Crystal record: ScNiZn4 (P-6m2)

This crystal was derived from YNiZn4 (P-6m2; itself a constructed crystal) by replacing Y by Sc.

Method
We optimised the atoms and lattice with plane-wave r2SCAN in our DFT code, keeping the symmetry. For comparison we relaxed it with PBEsol (our DFT code).

Computing times, on virtual CPUs of a shared AMD EPYC server
Method | k-points | One run
r2SCAN (our DFT code) | 8×8×9 | 51 s on 1 CPU
PBEsol (our DFT code) | 8×8×9 | 30 s on 1 CPU
OFR2 (VASP) | 8×8×9 | not given
SCAN (GPAW) | 8×8×9 | not given
HSE06 (our DFT code) | 7×7×7 | 1.9 min on 4 CPUs
HSE12s (our DFT code) | 7×7×7 | 1.8 min on 4 CPUs
PBEsol+DMFT (w2dynamics) | 12×12×12 | not given
One run is the wall time to compute the 6-atom cell from scratch, at fixed geometry with those k-points, plus any analysis of its bands, orbitals and charges, which differs between methods. DMFT's k-points and times are for primitive cells, which can have fewer atoms, and one run covers its bands and all the iterations of its loop.

The properties listed below are for a state with no moment on Ni. The plasma energy is the unscreened one, from the bands' slopes on the Fermi surface, which was sampled on a fine grid of its own, and not on the k-mesh. It is not the plasmon's energy, which is shifted by transitions between bands. Among metals that have been measured, Drude fits to optical data mostly come within 10% of such values for simple and noble metals. They are up to about 40% lower for transition metals and their compounds, and lower still for strongly correlated ones. The mean over directions is a root mean square. The resistivity is only the part that phonons cause in a perfect, ordered crystal, by the Boltzmann equation with harmonic phonons and no thermal expansion. In tests, half of 74 compounds measured 1.1 to 2 times r2SCAN's value, or 1.2 to 2.1 times PBEsol's, in part from their defects. A quarter measured more, carbides often several times as much, and a few about a third less than was computed. The mean over directions is the inverse of the mean conductivity, and is near a polycrystal's value.

Structure
Hexagonal, P-6m2 (No. 187), with a = 4.967 Å, c = 4.152 Å
Ni 1c (1/3, 2/3, 0)
Zn 1e (2/3, 1/3, 0), 3k (0.0056, 0.5028, 1/2)
Sc 1a (0, 0, 0)

Properties
Property | r2SCAN | PBEsol
Formation energy (eV/atom) | −0.321 | −0.307
Volume per atom (Å³) | 14.78 | 14.57
Resistivity from phonons at 300 K (mean over directions), in μΩ cm | 34.6 | 35.7
Drude plasma energy (mean over directions), in eV | 4.24 | 4.18

It has no band gap in r2SCAN, and the states at the Fermi level are mainly Sc d, Zn p and Ni d. It has none in HSE06 or HSE12s either. Dynamical mean-field theory (PBEsol+DMFT in w2dynamics; U = 8.5 eV and J = 0.93 eV on Ni d) describes the paramagnet at 600 K. Such results depend on U and J. The paramagnet is a Fermi liquid. It has a mass enhancement of 1.1 and no large unscreened d moment.

Stability
At 0 K, r2SCAN finds no imaginary vibration in a supercell of 72 atoms.